Relaxed structures: P42/mnm IrO2(110) on Cmmm Nb5B6(010)

1 cell of IrO2(110) on 2 of Nb5B6(010), with [001] along [001]; the film is strained by +4.4% and −0.3% in the plane and −1.2% along its normal. The learned potential PET-MAD placed the film on the substrate, for up to three pairs of terminations. DFT then relaxed up to 6 Å on each side of the interface, with the rest of the substrate held and the rest of the film rigid, and the same atoms of each slab alone.

The interface (24 B, 8 Ir, 20 Nb and 16 O atoms), relaxed in r2SCAN+rVV10:
68
Lattice="0 3.2992 0 -6.3034 0 0 0 0 48" pbc="T T F"
Nb -4.729 3.298 7.067
Nb -1.578 3.298 7.067
B -3.154 1.646 7.77
B -0.002 1.646 7.77
B -4.73 1.648 8.711
B -1.579 1.648 8.711
Nb -3.155 3.298 9.611
Nb -0.003 3.298 9.611
B -4.731 1.649 10.511
B -1.579 1.649 10.511
B -3.153 1.65 11.465
B -0.002 1.65 11.465
Nb -4.728 0 12.198
Nb -1.576 0 12.198
Nb -3.152 1.65 14.02
Nb 0 1.65 14.02
B -4.728 0 14.77
B -1.576 0 14.77
B -3.152 0 15.805
B 0 0 15.805
Nb -4.728 1.65 16.555
Nb -1.576 1.65 16.555
Nb -3.152 0 18.377
Nb 0 0 18.377
B -4.728 1.65 19.114
B -1.576 1.65 19.114
B -3.152 1.65 20.075
B 0 1.65 20.075
Nb -4.728 0 20.977
Nb -1.576 0 20.977
B -3.152 1.65 21.879
B 0 1.65 21.879
B -4.728 1.65 22.84
B -1.576 1.65 22.84
Nb -6.302 3.298 23.566
Nb -3.152 3.298 23.566
Nb -4.727 1.649 25.432
Nb -1.575 1.658 25.423
B -6.299 3.293 26.191
B -3.155 3.293 26.191
B -1.575 0.005 27.069
B -4.727 3.279 27.145
Nb -6.271 1.605 28.042
Nb -3.182 1.605 28.042
O -1.575 2.137 29.335
O -5.926 0.571 30.082
O -3.526 0.571 30.082
Ir -4.726 2.201 30.199
Ir -1.574 0.518 30.535
O -1.573 2.172 31.673
O -4.725 2.248 32.335
Ir -4.725 0.583 33.532
O -2.762 0.567 33.559
O -0.384 0.567 33.56
Ir -1.573 2.208 33.579
O -4.724 2.234 34.721
O -1.574 2.234 35.499
O -5.915 0.585 36.69
O -3.538 0.586 36.687
Ir -1.575 0.584 36.681
Ir -4.727 2.236 36.683
O -1.583 2.234 37.843
O -4.727 2.238 38.617
Ir -4.729 0.588 39.839
Ir -1.578 2.238 39.755
O -2.757 0.587 39.875
O -0.398 0.588 39.868
O -4.74 2.237 40.947

The strained slab of P42/mnm IrO2(110) alone (8 Ir and 16 O atoms), relaxed in r2SCAN+rVV10:
24
Lattice="0 3.2992 0 -6.3034 0 0 0 0 25.6" pbc="T T F"
O -1.568 2.21 6.96
O -5.906 0.56 8.091
O -3.533 0.56 8.092
Ir -1.568 0.56 8.092
Ir -4.719 2.21 8.178
O -1.568 2.21 9.286
O -4.722 2.21 10.08
Ir -4.72 0.56 11.243
O -2.753 0.56 11.229
O -0.384 0.56 11.23
Ir -1.569 2.21 11.227
O -4.72 2.21 12.411
O -1.57 2.21 13.188
O -5.911 0.561 14.379
O -3.534 0.562 14.377
Ir -1.571 0.56 14.371
Ir -4.723 2.212 14.372
O -1.578 2.21 15.533
O -4.722 2.214 16.307
Ir -1.573 2.214 17.444
Ir -4.724 0.564 17.528
O -2.753 0.563 17.565
O -0.393 0.564 17.557
O -4.735 2.213 18.637

The interface (24 B, 8 Ir, 20 Nb and 16 O atoms), relaxed in r2SCAN+rVV10:
68
Lattice="0 3.2992 0 -6.3034 0 0 0 0 48" pbc="T T F"
Nb -3.154 1.648 7.068
Nb -0.002 1.648 7.068
B -4.729 3.294 7.806
B -1.577 3.294 7.806
B -3.153 3.297 8.789
B -0.001 3.297 8.789
Nb -4.726 1.647 9.546
Nb -1.574 1.647 9.546
Nb -3.151 0.001 11.371
Nb 0 0.001 11.371
B -4.728 1.65 12.102
B -1.576 1.65 12.102
B -3.152 1.65 13.062
B 0 1.65 13.062
Nb -4.728 0 13.964
Nb -1.576 0 13.964
B -3.152 1.65 14.866
B 0 1.65 14.866
B -4.728 1.65 15.827
B -1.576 1.65 15.827
Nb -3.152 0 16.564
Nb 0 0 16.564
Nb -4.728 1.65 18.386
Nb -1.576 1.65 18.386
B -3.152 0 19.136
B 0 0 19.136
B -4.728 0 20.171
B -1.576 0 20.171
Nb -3.152 1.65 20.921
Nb 0 1.65 20.921
Nb -4.728 0 22.743
Nb -1.576 0 22.743
B -3.152 1.652 23.477
B 0 1.654 23.481
B -4.73 1.643 24.442
B -1.573 1.643 24.442
Nb -3.152 3.29 25.346
Nb 0 3.281 25.36
B -4.728 1.634 26.267
B -1.575 1.635 26.267
B -3.152 1.658 27.083
B 0 1.623 27.159
Nb -4.761 3.236 28.038
Nb -1.542 3.236 28.038
O -3.151 0.473 29.337
O -5.104 2.205 30.089
O -1.199 2.205 30.089
Ir 0 0.539 30.209
Ir -3.151 2.148 30.534
O -3.151 0.504 31.675
O 0 0.569 32.338
Ir 0 2.203 33.535
Ir -3.152 0.533 33.583
O -4.34 2.189 33.563
O -1.963 2.189 33.564
O 0 0.554 34.726
O -3.153 0.555 35.503
Ir -0.003 0.556 36.687
O -5.117 2.205 36.692
Ir -3.154 2.204 36.685
O -1.191 2.204 36.694
O -3.161 0.554 37.848
O -0.002 0.558 38.622
Ir -3.157 0.558 39.759
Ir -0.004 2.207 39.843
O -4.336 2.206 39.88
O -1.977 2.207 39.872
O -0.015 0.558 40.952
